Relaxed structures from a DFT study of these cases:
- the reaction [C2H3O2]* + HfCl4 → Cl* + [C2H3O2]HfCl3* at a full inhibitor layer of acetic acid (bound by AcOH + OH* → C2H3O2* + H2O; 4.1 per nm²), less one molecule per cell, on amorphous TiO2 with 4.1 OH per nm²
- the reaction O-H* + HfCl4 → O-HfCl3* + HCl at a full inhibitor layer of acetic acid (bound by AcOH + OH* → C2H3O2* + H2O; 4.1 per nm²), less one molecule per cell, on amorphous TiO2 with 4.1 OH per nm²
- HfCl4 adsorbed on a full inhibitor layer of acetic acid (bound by AcOH + OH* → C2H3O2* + H2O; 4.1 per nm²), less one molecule per cell, on amorphous TiO2 with 4.1 OH per nm²
- the reaction [C2H3O2]* + HfCl4 → Cl* + [C2H3O2]HfCl3* at a full inhibitor layer of acetic acid (bound by AcOH + OH* → C2H3O2* + H2O; 4.1 per nm²) on amorphous TiO2 with 4.1 OH per nm²
- HfCl4 adsorbed on a full inhibitor layer of acetic acid (bound by AcOH + OH* → C2H3O2* + H2O; 4.1 per nm²) on amorphous TiO2 with 4.1 OH per nm²

They can include metastable forms and reference structures, such as a clean host or a free molecule. Learned potentials proposed many of the starting structures, and made any amorphous part.

A slab (C12Cl4H18HfO81Ti36), relaxed in r2SCAN+rVV10 with the first 47 atoms held:
152
Lattice="13 0 0 -6.5 11.2583 0 0 0 30" pbc="T T F"
O 7.145 3.862 6
O -3.152 5.491 6.403
O 4.19 3.112 6.476
O 3.922 0.177 6.751
Ti 8.773 4.061 6.781
O -2.293 8.465 6.923
O 9.6 2.466 7.042
Ti 5.65 3.967 7.07
Ti -2.344 6.75 7.475
Ti 3.905 1.723 7.724
O 5.365 5.664 7.66
Ti -2.189 10.043 7.885
O -0.652 6.258 7.987
Ti 9.406 1.253 8.396
O 8.118 4.448 8.43
O 4.618 8.38 8.356
O 4.009 11.092 8.418
O 5.609 2.754 8.466
O 7.615 0.843 8.588
O 2.293 1.978 8.579
O -0.467 9.516 8.633
O -3.709 9.711 8.83
Ti 5.281 6.845 9.042
O 4.681 0.531 9.054
O -3.212 6.684 9.059
O 7.301 7.459 9.077
O 1.489 4.777 9.332
O 6.505 10.214 9.357
Ti 4.756 9.804 9.48
Ti 6.247 1.338 9.596
Ti 8.244 5.801 9.605
Ti 0.101 5.889 9.558
Ti -5.105 9.102 9.731
O 9.809 2.031 9.945
O 3.756 6.204 9.909
Ti 1.299 1.832 10.098
Ti 0.307 9.35 10.187
O 2.165 9.78 10.227
O -0.526 1.768 10.281
O 6.402 5.481 10.282
O 0.693 7.411 10.531
Ti 2.87 4.807 10.566
O -1.097 5.112 10.661
O 4.293 3.589 10.766
O 5.373 8.192 10.752
O -0.17 11.157 10.923
O 1.778 0.325 10.963
O 8.968 4.999 11.133
Ti 10.988 1.4 11.194
O 6.738 2.599 11.182
O 4.335 10.722 11.221
O 1.839 3.095 11.3
O -1.371 8.928 11.285
O -4.36 8.692 11.409
Ti 5.77 4.293 11.465
Ti -2.411 4.846 11.867
Ti 2.624 10.223 11.922
O 1.96 5.524 12.089
O 8.807 0.801 12.21
O 10.803 2.961 12.213
O 4.644 5.738 12.298
Ti 1.573 7.342 12.301
Ti -2.82 8.512 12.304
O 0.929 9.346 12.347
Ti 5.163 7.633 12.402
O 3.16 8.218 12.403
O -2.405 6.667 12.565
Ti -0.715 10.359 12.677
Ti 2.273 0.184 12.753
Ti 7.42 1.815 12.755
O -2.629 10.519 12.772
O 6.842 7.18 12.97
Ti 1.823 3.522 13.154
O 11.704 0.951 13.265
O 6.081 4.096 13.435
O 5.584 9.282 13.405
O 6.237 0.689 13.478
O 2.282 1.785 13.566
O 0.153 3.748 13.586
O -5.215 10.396 13.779
O -2.331 4.6 13.872
Ti -1.447 2.826 14.006
O -3.706 8.128 14.05
Ti 7.469 8.542 14.011
O -0.945 9.034 14.044
O 3.127 10.234 13.987
Ti 4.602 5.191 14.105
O 1.233 7.376 14.106
O 8.035 2.68 14.284
O 3.099 4.306 14.298
Ti 4.915 10.713 14.28
Ti -2.99 6.287 14.382
O 4.29 7.096 14.381
O 8.348 5.612 14.817
Ti 2.975 8.503 14.866
Ti 7.184 4.302 15.132
O 10.389 2.179 15.253
Ti -0.262 7.896 15.263
O -0.052 2.168 15.485
O -1.667 6.811 15.475
O 5.722 5.48 15.656
O 6.858 8.12 15.679
O 12.406 0.025 15.828
O 5.761 2.838 15.803
H 3.814 1.3 15.876
O 4.338 9.06 15.86
H -1.693 11.063 15.911
Ti 8.774 2.003 15.988
O 1.423 9.259 15.959
C 0.104 1.083 16.067
C 5.894 1.633 16.099
Ti 5.317 7.364 16.149
O 7.04 1.058 16.245
C 4.673 0.804 16.321
O 2.93 7.009 16.395
O 8.233 3.648 16.608
O 0.751 6.659 16.64
H 1.821 0.122 16.821
O 9.617 0.23 16.77
C 1.94 6.357 16.879
O -0.522 9.079 16.883
C 0.689 9.405 17.014
C 1.152 0.932 17.119
H 1.703 1.857 17.256
H 4.519 0.702 17.4
H 3.18 4.736 17.532
Cl -1.855 4.341 17.576
H 1.406 4.501 17.758
C 2.233 5.209 17.79
C 9.899 0.773 17.867
O 5.322 7.29 17.968
H 0.685 0.624 18.056
O 9.351 1.922 18.062
C 1.206 9.847 18.323
H 2.259 9.6 18.423
H 1.05 10.926 18.405
Cl 8.42 6.339 18.512
H 4.771 10.543 18.491
Hf 8.981 4.059 18.629
H 2.305 5.6 18.809
C 10.79 0.177 18.883
C 4.648 7.364 19.127
H 0.621 9.364 19.103
H 11.509 0.933 19.204
Cl 6.79 3.207 19.249
O 3.715 8.121 19.267
H 5.243 5.43 19.797
H 3.698 11.176 19.764
C 5.186 6.452 20.177
H 6.216 6.736 20.402
Cl 9.884 3.764 20.785
H 4.572 6.505 21.072

A slab (C12Cl4H18HfO81Ti36), relaxed in r2SCAN+rVV10 with the first 47 atoms held:
152
Lattice="13 0 0 -6.5 11.2583 0 0 0 30" pbc="T T F"
O 7.145 3.862 6
O -3.152 5.491 6.403
O 4.19 3.112 6.476
O 3.922 0.177 6.751
Ti 8.773 4.061 6.781
O -2.293 8.465 6.923
O 9.6 2.466 7.042
Ti 5.65 3.967 7.07
Ti -2.344 6.75 7.475
Ti 3.905 1.723 7.724
O 5.365 5.664 7.66
Ti -2.189 10.043 7.885
O -0.652 6.258 7.987
Ti 9.406 1.253 8.396
O 8.118 4.448 8.43
O 4.618 8.38 8.356
O 4.009 11.092 8.418
O 5.609 2.754 8.466
O 7.615 0.843 8.588
O 2.293 1.978 8.579
O -0.467 9.516 8.633
O -3.709 9.711 8.83
Ti 5.281 6.845 9.042
O 4.681 0.531 9.054
O -3.212 6.684 9.059
O 7.301 7.459 9.077
O 1.489 4.777 9.332
O 6.505 10.214 9.357
Ti 4.756 9.804 9.48
Ti 6.247 1.338 9.596
Ti 8.244 5.801 9.605
Ti 0.101 5.889 9.558
Ti -5.105 9.102 9.731
O 9.809 2.031 9.945
O 3.756 6.204 9.909
Ti 1.299 1.832 10.098
Ti 0.307 9.35 10.187
O 2.165 9.78 10.227
O -0.526 1.768 10.281
O 6.402 5.481 10.282
O 0.693 7.411 10.531
Ti 2.87 4.807 10.566
O -1.097 5.112 10.661
O 4.293 3.589 10.766
O 5.373 8.192 10.752
O -0.17 11.157 10.923
O 1.778 0.325 10.963
O 8.958 4.961 11.12
Ti 10.959 1.411 11.187
O 6.769 2.583 11.183
O 4.357 10.732 11.241
O 1.823 3.091 11.309
O -1.355 8.932 11.303
Ti 5.791 4.269 11.449
O -4.369 8.71 11.397
Ti -2.412 4.817 11.857
Ti 2.649 10.183 11.929
O 1.951 5.508 12.097
O 8.829 0.766 12.232
O 3.152 8.144 12.233
O 10.86 2.919 12.263
O 4.686 5.755 12.29
Ti 1.568 7.331 12.279
Ti -2.833 8.526 12.282
O 0.93 9.323 12.335
Ti 5.148 7.685 12.419
O -2.464 6.692 12.488
Ti 2.322 0.197 12.728
Ti -0.678 10.361 12.695
Ti 7.481 1.836 12.786
O -2.585 10.526 12.789
O 6.847 7.234 12.962
Ti 1.817 3.507 13.164
O 6.096 4.051 13.399
O 6.302 0.696 13.485
O 5.526 9.292 13.524
O 11.419 0.914 13.632
O 2.301 1.784 13.577
O 0.17 3.707 13.714
O -5.193 10.396 13.689
O -2.277 4.676 13.791
O -3.712 8.168 14.033
Ti 7.452 8.582 14.003
O 3.016 9.973 14.019
Ti -1.436 2.822 14.131
Ti 4.614 5.164 14.058
O 1.266 7.394 14.138
O -0.876 9.071 14.13
O 8.18 2.714 14.285
O 3.111 4.286 14.272
Ti -3.015 6.309 14.319
O 4.236 7.075 14.372
Ti 4.758 10.634 14.563
O 8.36 5.62 14.779
Ti 2.872 8.368 14.963
Ti 7.199 4.282 15.117
Ti -0.281 7.859 15.309
O -0.006 2.005 15.548
O -1.728 6.82 15.481
O 10.548 2.84 15.605
O 5.719 5.467 15.604
H 4.021 1.085 15.72
O 5.815 2.779 15.702
O 6.873 8.07 15.698
O 6.177 11.061 15.837
C 0.307 0.909 16.038
O 4.308 8.931 15.989
H -1.399 10.94 15.966
C 6.042 1.601 16.064
Ti 8.894 2.275 16.115
Ti 5.337 7.322 16.096
O 1.415 9.17 16.122
O 10.055 0.262 16.152
C 4.872 0.698 16.275
O 7.217 1.133 16.282
O 2.874 6.835 16.443
O 0.686 6.494 16.564
O 8.1 3.737 16.654
H 1.532 4.039 16.724
C 1.867 6.109 16.751
H -4.458 11.17 16.763
H 2.111 1.7 16.873
C 1.478 0.822 16.967
O -0.529 8.922 17.036
C 0.663 9.306 17.16
H 4.63 0.689 17.342
C 2.085 4.757 17.334
C 10.157 0.476 17.409
H 3.14 4.493 17.369
O 9.501 1.453 17.879
H 4.688 9.936 17.939
H 1.116 0.766 17.997
O 5.464 7.084 17.983
H 1.657 4.727 18.338
H 8.21 7.418 18.298
H 7.296 8.912 18.342
C 4.501 10.93 18.333
H 1.262 10.952 18.306
C 1.18 9.868 18.421
H 11.953 0.193 18.453
H 2.169 9.456 18.621
C 7.489 7.99 18.889
Cl 5.485 3.813 18.954
C 6.243 7.179 19.003
H 0.502 9.641 19.239
H 4.026 10.902 19.312
H 7.907 8.185 19.872
O 5.967 6.591 20.064
Cl 2.932 6.978 20.083
Hf 4.38 5.154 20.552
Cl 2.6 3.62 20.81
Cl 5.23 5.067 22.702

A slab (C12Cl4H18HfO81Ti36), relaxed in r2SCAN+rVV10 with the first 47 atoms held:
152
Lattice="13 0 0 -6.5 11.2583 0 0 0 30" pbc="T T F"
O 7.145 3.862 6
O -3.152 5.491 6.403
O 4.19 3.112 6.476
O 3.922 0.177 6.751
Ti 8.773 4.061 6.781
O -2.293 8.465 6.923
O 9.6 2.466 7.042
Ti 5.65 3.967 7.07
Ti -2.344 6.75 7.475
Ti 3.905 1.723 7.724
O 5.365 5.664 7.66
Ti -2.189 10.043 7.885
O -0.652 6.258 7.987
Ti 9.406 1.253 8.396
O 8.118 4.448 8.43
O 4.618 8.38 8.356
O 4.009 11.092 8.418
O 5.609 2.754 8.466
O 7.615 0.843 8.588
O 2.293 1.978 8.579
O -0.467 9.516 8.633
O -3.709 9.711 8.83
Ti 5.281 6.845 9.042
O 4.681 0.531 9.054
O -3.212 6.684 9.059
O 7.301 7.459 9.077
O 1.489 4.777 9.332
O 6.505 10.214 9.357
Ti 4.756 9.804 9.48
Ti 6.247 1.338 9.596
Ti 8.244 5.801 9.605
Ti 0.101 5.889 9.558
Ti -5.105 9.102 9.731
O 9.809 2.031 9.945
O 3.756 6.204 9.909
Ti 1.299 1.832 10.098
Ti 0.307 9.35 10.187
O 2.165 9.78 10.227
O -0.526 1.768 10.281
O 6.402 5.481 10.282
O 0.693 7.411 10.531
Ti 2.87 4.807 10.566
O -1.097 5.112 10.661
O 4.293 3.589 10.766
O 5.373 8.192 10.752
O -0.17 11.157 10.923
O 1.778 0.325 10.963
O 8.955 4.957 11.119
Ti 10.96 1.405 11.186
O 6.768 2.583 11.184
O 4.358 10.729 11.241
O 1.823 3.091 11.31
O -1.357 8.932 11.299
O -4.375 8.705 11.398
Ti 5.789 4.271 11.452
Ti -2.414 4.813 11.851
Ti 2.65 10.164 11.928
O 1.947 5.508 12.1
O 8.828 0.75 12.239
O 3.149 8.135 12.186
O 10.856 2.917 12.259
O 4.677 5.758 12.293
Ti 1.569 7.334 12.288
Ti -2.834 8.524 12.277
O 0.929 9.32 12.335
Ti 5.137 7.686 12.417
O -2.469 6.688 12.481
Ti 2.326 0.205 12.727
Ti -0.681 10.36 12.695
Ti 7.482 1.824 12.779
O -2.586 10.524 12.784
O 6.838 7.228 12.961
Ti 1.813 3.513 13.165
O 6.09 4.061 13.399
O 6.294 0.695 13.484
O 5.525 9.29 13.518
O 11.411 0.912 13.617
O 2.298 1.791 13.579
O 0.162 3.71 13.709
O -5.195 10.4 13.673
O -2.286 4.671 13.786
O -3.712 8.166 14.025
Ti 7.453 8.585 13.984
O 3.016 9.928 14.031
Ti -1.444 2.825 14.125
Ti 4.602 5.181 14.064
O -0.874 9.072 14.127
O 1.279 7.415 14.159
O 8.172 2.706 14.282
O 3.105 4.293 14.278
Ti -3.026 6.306 14.309
O 4.219 7.087 14.391
Ti 4.757 10.636 14.549
O 8.359 5.612 14.786
Ti 2.859 8.376 15.049
Ti 7.189 4.273 15.102
Ti -0.291 7.852 15.306
O -0.022 2.019 15.545
O -1.73 6.808 15.465
O 10.534 2.832 15.6
O 5.725 5.467 15.598
O 5.806 2.782 15.697
O 6.894 8.083 15.686
H 3.98 1.136 15.79
O 6.185 11.069 15.804
H -1.451 10.966 15.909
C 0.285 0.927 16.046
O 4.325 8.922 16.032
O 10.055 0.244 16.118
C 6.026 1.603 16.063
Ti 8.885 2.264 16.112
Ti 5.364 7.331 16.097
O 1.431 9.192 16.229
C 4.849 0.71 16.284
O 7.199 1.129 16.274
O 2.854 6.816 16.48
O 0.661 6.514 16.586
O 8.089 3.725 16.655
H 1.416 4.048 16.746
C 1.835 6.105 16.771
H -4.523 11.202 16.883
C 1.396 0.851 17.046
H 2.028 1.733 16.996
O -0.585 8.933 16.992
C 0.587 9.349 17.189
H 3.067 4.437 17.325
C 2.023 4.74 17.334
C 10.131 0.414 17.385
H 4.658 0.644 17.359
O 9.497 1.402 17.863
H 8.079 7.614 17.922
H 5.382 10.584 17.904
H 0.959 0.792 18.047
H 8.16 5.857 18.043
O 5.56 6.988 17.959
H 3.892 9.8 18.33
C 4.385 10.773 18.297
H 1.346 10.965 18.32
H 1.637 4.72 18.356
C 0.967 9.956 18.48
C 7.868 6.77 18.576
C 6.414 6.651 18.862
H 1.755 9.35 18.934
Cl 5.131 3.517 19.016
H 0.105 9.984 19.141
H 4.418 11.207 19.293
H 8.434 6.818 19.503
O 6.026 6.194 19.955
Cl 3.041 7.038 20.059
Hf 4.27 5.078 20.586
Cl 2.324 3.792 20.961
Cl 5.149 5.011 22.725

A slab (C12H18O81Ti36), relaxed in r2SCAN+rVV10 with the first 47 atoms held:
147
Lattice="13 0 0 -6.5 11.2583 0 0 0 27.5" pbc="T T F"
O 7.145 3.862 6
O -3.152 5.491 6.403
O 4.19 3.112 6.476
O 3.922 0.177 6.751
Ti 8.773 4.061 6.781
O -2.293 8.465 6.923
O 9.6 2.466 7.042
Ti 5.65 3.967 7.069
Ti -2.344 6.75 7.476
Ti 3.905 1.723 7.724
O 5.365 5.664 7.66
Ti -2.189 10.043 7.885
O -0.652 6.258 7.987
Ti 9.406 1.253 8.396
O 8.118 4.448 8.43
O 4.618 8.38 8.356
O 4.009 11.092 8.418
O 5.609 2.754 8.466
O 7.615 0.843 8.588
O 2.293 1.978 8.579
O -0.467 9.516 8.633
O -3.709 9.711 8.83
Ti 5.281 6.845 9.042
O 4.681 0.531 9.054
O -3.212 6.684 9.059
O 7.301 7.459 9.077
O 1.489 4.777 9.332
O 6.505 10.214 9.357
Ti 4.756 9.804 9.48
Ti 6.247 1.338 9.596
Ti 8.244 5.801 9.605
Ti 0.101 5.889 9.558
Ti -5.105 9.102 9.731
O 9.809 2.031 9.945
O 3.756 6.204 9.909
Ti 1.299 1.832 10.098
Ti 0.307 9.35 10.187
O 2.165 9.78 10.227
O -0.526 1.768 10.281
O 6.402 5.481 10.282
O 0.693 7.411 10.531
Ti 2.87 4.807 10.566
O -1.097 5.112 10.661
O 4.293 3.589 10.766
O 5.373 8.192 10.752
O -0.17 11.157 10.923
O 1.778 0.325 10.963
O 8.953 4.969 11.124
Ti 10.961 1.421 11.193
O 6.764 2.584 11.184
O 4.352 10.739 11.241
O 1.826 3.09 11.312
O -1.356 8.937 11.302
O -4.363 8.711 11.396
Ti 5.789 4.272 11.451
Ti -2.414 4.831 11.857
Ti 2.644 10.215 11.929
O 1.958 5.508 12.095
O 8.822 0.792 12.215
O 10.854 2.938 12.256
O 4.692 5.745 12.294
Ti 1.567 7.329 12.275
O 3.156 8.155 12.322
Ti -2.831 8.531 12.29
O 0.93 9.327 12.336
Ti 5.167 7.678 12.421
O -2.459 6.699 12.497
Ti 2.324 0.202 12.728
Ti -0.676 10.366 12.684
Ti 7.476 1.855 12.793
O -2.581 10.535 12.787
O 6.858 7.23 12.966
Ti 1.824 3.511 13.168
O 6.104 4.04 13.411
O 6.306 0.701 13.481
O 5.535 9.3 13.498
O 11.434 0.941 13.606
O 2.305 1.788 13.582
O 0.171 3.715 13.7
O -5.182 10.399 13.695
O -2.279 4.683 13.791
O -3.71 8.166 14.041
Ti 7.452 8.585 14.016
O 3.016 10.046 13.985
Ti -1.435 2.838 14.121
Ti 4.629 5.156 14.068
O 1.247 7.365 14.114
O -0.889 9.061 14.117
O 8.183 2.715 14.301
O 3.116 4.292 14.286
Ti -3.01 6.317 14.333
O 4.28 7.065 14.369
Ti 4.768 10.646 14.533
O 8.368 5.612 14.798
Ti 2.91 8.386 14.857
Ti 7.204 4.286 15.143
Ti -0.268 7.861 15.286
O -0.002 2.027 15.546
O -1.703 6.807 15.483
O 10.553 2.859 15.606
O 5.715 5.449 15.632
H 4.049 1.04 15.679
O 5.819 2.756 15.74
O 6.864 8.09 15.695
H -1.349 10.901 15.845
O 6.181 11.08 15.802
O 4.293 8.976 15.906
C 0.32 0.92 16.002
O 1.417 9.164 16.024
O 10.068 0.289 16.136
C 6.063 1.567 16.059
Ti 8.912 2.273 16.112
Ti 5.322 7.336 16.115
C 4.904 0.635 16.215
O 7.239 1.109 16.278
O 2.909 6.878 16.399
O 0.73 6.487 16.579
H -4.386 11.198 16.563
O 8.097 3.721 16.679
H 2.119 1.71 16.846
C 1.922 6.169 16.788
C 1.526 0.801 16.882
O -0.476 8.916 17.032
C 0.727 9.278 17.106
H 4.658 0.545 17.276
H 3.191 4.516 17.284
C 10.191 0.487 17.392
H 1.429 4.185 17.365
C 2.214 4.915 17.555
H 1.206 0.607 17.908
O 9.528 1.45 17.885
H 4.802 9.971 17.873
O 5.376 7.195 17.955
H 1.476 10.847 18.273
C 4.562 10.942 18.291
H 11.984 0.248 18.446
C 1.326 9.769 18.36
H 2.291 9.28 18.513
H 2.211 5.163 18.619
C 4.649 6.907 19.034
H 5.27 4.869 19.112
H 0.66 9.562 19.193
H 4.075 10.85 19.26
O 3.687 7.562 19.366
C 5.176 5.721 19.788
H 6.182 5.945 20.146
H 4.526 5.482 20.625

A slab (C12H18O81Ti36), relaxed in r2SCAN+rVV10 with the first 47 atoms held:
147
Lattice="13 0 0 -6.5 11.2583 0 0 0 27.5" pbc="T T F"
O 7.145 3.862 6
O -3.152 5.491 6.403
O 4.19 3.112 6.476
O 3.922 0.177 6.751
Ti 8.773 4.061 6.781
O -2.293 8.465 6.923
O 9.6 2.466 7.042
Ti 5.65 3.967 7.069
Ti -2.344 6.75 7.476
Ti 3.905 1.723 7.724
O 5.365 5.664 7.66
Ti -2.189 10.043 7.885
O -0.652 6.258 7.987
Ti 9.406 1.253 8.396
O 8.118 4.448 8.43
O 4.618 8.38 8.356
O 4.009 11.092 8.418
O 5.609 2.754 8.466
O 7.615 0.843 8.588
O 2.293 1.978 8.579
O -0.467 9.516 8.633
O -3.709 9.711 8.83
Ti 5.281 6.845 9.042
O 4.681 0.531 9.054
O -3.212 6.684 9.059
O 7.301 7.459 9.077
O 1.489 4.777 9.332
O 6.505 10.214 9.357
Ti 4.756 9.804 9.48
Ti 6.247 1.338 9.596
Ti 8.244 5.801 9.605
Ti 0.101 5.889 9.558
Ti -5.105 9.102 9.731
O 9.809 2.031 9.945
O 3.756 6.204 9.909
Ti 1.299 1.832 10.098
Ti 0.307 9.35 10.187
O 2.165 9.78 10.227
O -0.526 1.768 10.281
O 6.402 5.481 10.282
O 0.693 7.411 10.531
Ti 2.87 4.807 10.566
O -1.097 5.112 10.661
O 4.293 3.589 10.766
O 5.373 8.192 10.752
O -0.17 11.157 10.923
O 1.778 0.325 10.963
O 8.952 4.971 11.125
Ti 10.96 1.423 11.194
O 6.764 2.584 11.184
O 4.35 10.739 11.24
O 1.827 3.091 11.311
O -1.357 8.938 11.3
O -4.36 8.713 11.396
Ti 5.79 4.272 11.45
Ti -2.415 4.835 11.858
Ti 2.642 10.223 11.93
O 1.959 5.51 12.094
O 8.824 0.8 12.212
O 10.853 2.941 12.255
O 4.695 5.744 12.294
Ti 1.566 7.327 12.272
Ti -2.829 8.533 12.293
O 0.93 9.329 12.335
Ti 5.171 7.676 12.422
O 3.156 8.16 12.354
O -2.46 6.701 12.499
Ti 2.322 0.201 12.729
Ti -0.675 10.367 12.683
Ti 7.475 1.858 12.794
O -2.582 10.538 12.787
O 6.862 7.232 12.966
Ti 1.823 3.511 13.167
O 6.106 4.036 13.412
O 6.308 0.7 13.482
O 5.535 9.301 13.497
O 11.438 0.945 13.6
O 2.299 1.788 13.584
O 0.171 3.72 13.696
O -5.182 10.399 13.697
O -2.28 4.685 13.792
O -3.711 8.167 14.045
Ti 7.451 8.585 14.022
O 3.016 10.065 13.979
Ti -1.435 2.842 14.12
Ti 4.633 5.15 14.066
O 1.239 7.358 14.104
O -0.896 9.054 14.108
O 8.182 2.715 14.304
O 3.117 4.291 14.283
Ti -3.012 6.318 14.336
O 4.289 7.06 14.364
Ti 4.77 10.651 14.529
O 8.367 5.613 14.803
Ti 2.916 8.385 14.822
Ti 7.204 4.284 15.148
Ti -0.27 7.859 15.281
O -0.006 2.036 15.542
O -1.708 6.808 15.488
O 10.551 2.86 15.604
O 5.714 5.447 15.633
H 4.056 1.024 15.663
O 5.818 2.753 15.745
O 6.857 8.092 15.698
O 6.184 11.089 15.801
O 4.286 8.977 15.891
H -1.341 10.891 15.865
C 0.321 0.929 15.999
O 1.416 9.158 15.998
O 10.073 0.291 16.132
C 6.063 1.563 16.061
Ti 8.913 2.272 16.114
Ti 5.314 7.336 16.113
C 4.905 0.63 16.215
O 7.24 1.107 16.28
O 2.908 6.881 16.379
O 0.731 6.48 16.563
H -4.41 11.186 16.614
O 8.097 3.719 16.683
H 2.141 1.712 16.796
C 1.925 6.166 16.768
C 1.525 0.821 16.882
O -0.466 8.915 17.027
C 0.741 9.27 17.089
H 4.645 0.558 17.275
H 1.445 4.173 17.325
H 3.204 4.519 17.26
C 10.197 0.486 17.389
C 2.222 4.909 17.526
H 1.2 0.701 17.918
O 9.532 1.447 17.885
H 4.819 9.974 17.856
O 5.364 7.192 17.953
C 1.355 9.746 18.342
H 1.501 10.825 18.264
C 4.571 10.94 18.283
H 11.99 0.251 18.442
H 2.321 9.256 18.481
H 2.209 5.147 18.593
H 5.26 4.828 19.028
C 4.636 6.868 19.022
H 0.697 9.531 19.179
H 4.084 10.837 19.25
O 3.675 7.513 19.375
C 5.161 5.655 19.733
H 6.165 5.867 20.105
H 4.508 5.385 20.559

A slab (C12Cl4H18HfO81Ti36), relaxed in r2SCAN+rVV10 with the first 47 atoms held:
152
Lattice="13 0 0 -6.5 11.2583 0 0 0 30" pbc="T T F"
O 7.145 3.862 6
O -3.152 5.491 6.403
O 4.19 3.112 6.476
O 3.922 0.177 6.751
Ti 8.773 4.061 6.781
O -2.293 8.465 6.923
O 9.6 2.466 7.042
Ti 5.65 3.967 7.07
Ti -2.344 6.75 7.475
Ti 3.905 1.723 7.724
O 5.365 5.664 7.66
Ti -2.189 10.043 7.885
O -0.652 6.258 7.987
Ti 9.406 1.253 8.396
O 8.118 4.448 8.43
O 4.618 8.38 8.356
O 4.009 11.092 8.418
O 5.609 2.754 8.466
O 7.615 0.843 8.588
O 2.293 1.978 8.579
O -0.467 9.516 8.633
O -3.709 9.711 8.83
Ti 5.281 6.845 9.042
O 4.681 0.531 9.054
O -3.212 6.684 9.059
O 7.301 7.459 9.077
O 1.489 4.777 9.332
O 6.505 10.214 9.357
Ti 4.756 9.804 9.48
Ti 6.247 1.338 9.596
Ti 8.244 5.801 9.605
Ti 0.101 5.889 9.558
Ti -5.105 9.102 9.731
O 9.809 2.031 9.945
O 3.756 6.204 9.909
Ti 1.299 1.832 10.098
Ti 0.307 9.35 10.187
O 2.165 9.78 10.227
O -0.526 1.768 10.281
O 6.402 5.481 10.282
O 0.693 7.411 10.531
Ti 2.87 4.807 10.566
O -1.097 5.112 10.661
O 4.293 3.589 10.766
O 5.373 8.192 10.752
O -0.17 11.157 10.923
O 1.778 0.325 10.963
O 8.98 5.007 11.136
Ti 10.999 1.387 11.18
O 6.75 2.602 11.206
O 4.332 10.713 11.225
O 1.847 3.089 11.299
O -1.365 8.908 11.321
O -4.33 8.676 11.394
Ti 5.764 4.296 11.471
Ti -2.41 4.849 11.875
Ti 2.616 10.206 11.927
O 1.963 5.511 12.086
O 8.839 0.8 12.219
O 10.771 2.966 12.2
O 4.673 5.775 12.301
Ti 1.58 7.338 12.298
O 3.161 8.212 12.346
Ti -2.825 8.51 12.33
Ti 5.163 7.705 12.427
O 0.929 9.34 12.352
O -2.398 6.643 12.622
Ti -0.7 10.355 12.702
Ti 2.292 0.2 12.751
Ti 7.469 1.829 12.773
O -2.615 10.515 12.783
O 6.842 7.244 12.987
O 11.91 0.994 13.076
Ti 1.819 3.517 13.147
O 6.026 4.073 13.45
O 6.297 0.683 13.49
O 0.123 3.702 13.547
O 5.561 9.346 13.472
O 2.305 1.801 13.576
O -5.173 10.41 13.779
O -2.372 4.532 13.941
Ti -1.484 2.846 13.972
O 3.14 10.204 13.991
Ti 4.574 5.224 14.093
O 1.222 7.356 14.091
O -3.73 8.116 14.077
Ti 7.417 8.59 14.064
O -0.917 9.058 14.107
Ti 4.878 10.93 14.176
O 8.105 2.744 14.283
O 3.071 4.334 14.288
Ti -3.038 6.306 14.412
O 4.301 7.137 14.384
O 8.305 5.569 14.75
O 10.345 1.61 14.92
Ti 3.017 8.514 14.925
Ti 7.136 4.275 15.112
Ti -0.242 7.848 15.271
O -0.155 2.167 15.486
O -1.659 6.769 15.469
O 5.672 5.448 15.669
O 6.806 8.12 15.711
O 5.823 2.713 15.782
H -1.409 10.948 15.831
O 5.914 11.247 15.761
Ti 8.967 2.112 15.997
O 1.415 9.2 15.959
C -0.002 1.09 16.089
C 6.092 1.547 16.118
O 4.256 8.992 16.055
H 4.025 1.079 16.173
Ti 5.288 7.324 16.206
O 7.3 1.086 16.251
C 4.972 0.603 16.413
O 2.928 6.891 16.363
O 8.118 3.658 16.643
O 0.754 6.542 16.611
C 1.947 6.236 16.845
O -0.46 8.947 16.995
C 0.744 9.297 17.061
H 1.666 1.786 17.209
Cl 10.842 3.624 17.176
C 0.882 1.036 17.29
H 1.294 0.037 17.421
O 9.647 0.87 17.439
H 3.11 4.527 17.365
H 4.996 0.321 17.468
C 2.256 5.088 17.748
Cl 8.853 6.564 17.766
H 1.382 4.454 17.863
O 5.376 7.237 18.025
H 0.268 1.279 18.163
H 2.442 9.788 18.219
C 1.365 9.732 18.323
Hf 8.778 4.33 18.567
H 0.946 10.705 18.593
C 9.54 1.212 18.655
H 2.542 5.498 18.72
O 8.879 2.229 19.007
H 1.098 9.02 19.104
C 4.898 7.69 19.192
Cl 6.541 4.277 19.338
O 3.728 7.953 19.348
H 4.245 10.808 19.281
C 10.234 0.411 19.703
H 6.809 8.38 19.836
H 10.942 1.074 20.207
C 5.961 7.822 20.236
H 9.515 0.091 20.458
Cl 10.058 4.731 20.513
H 6.336 6.825 20.477
H 5.56 8.297 21.126
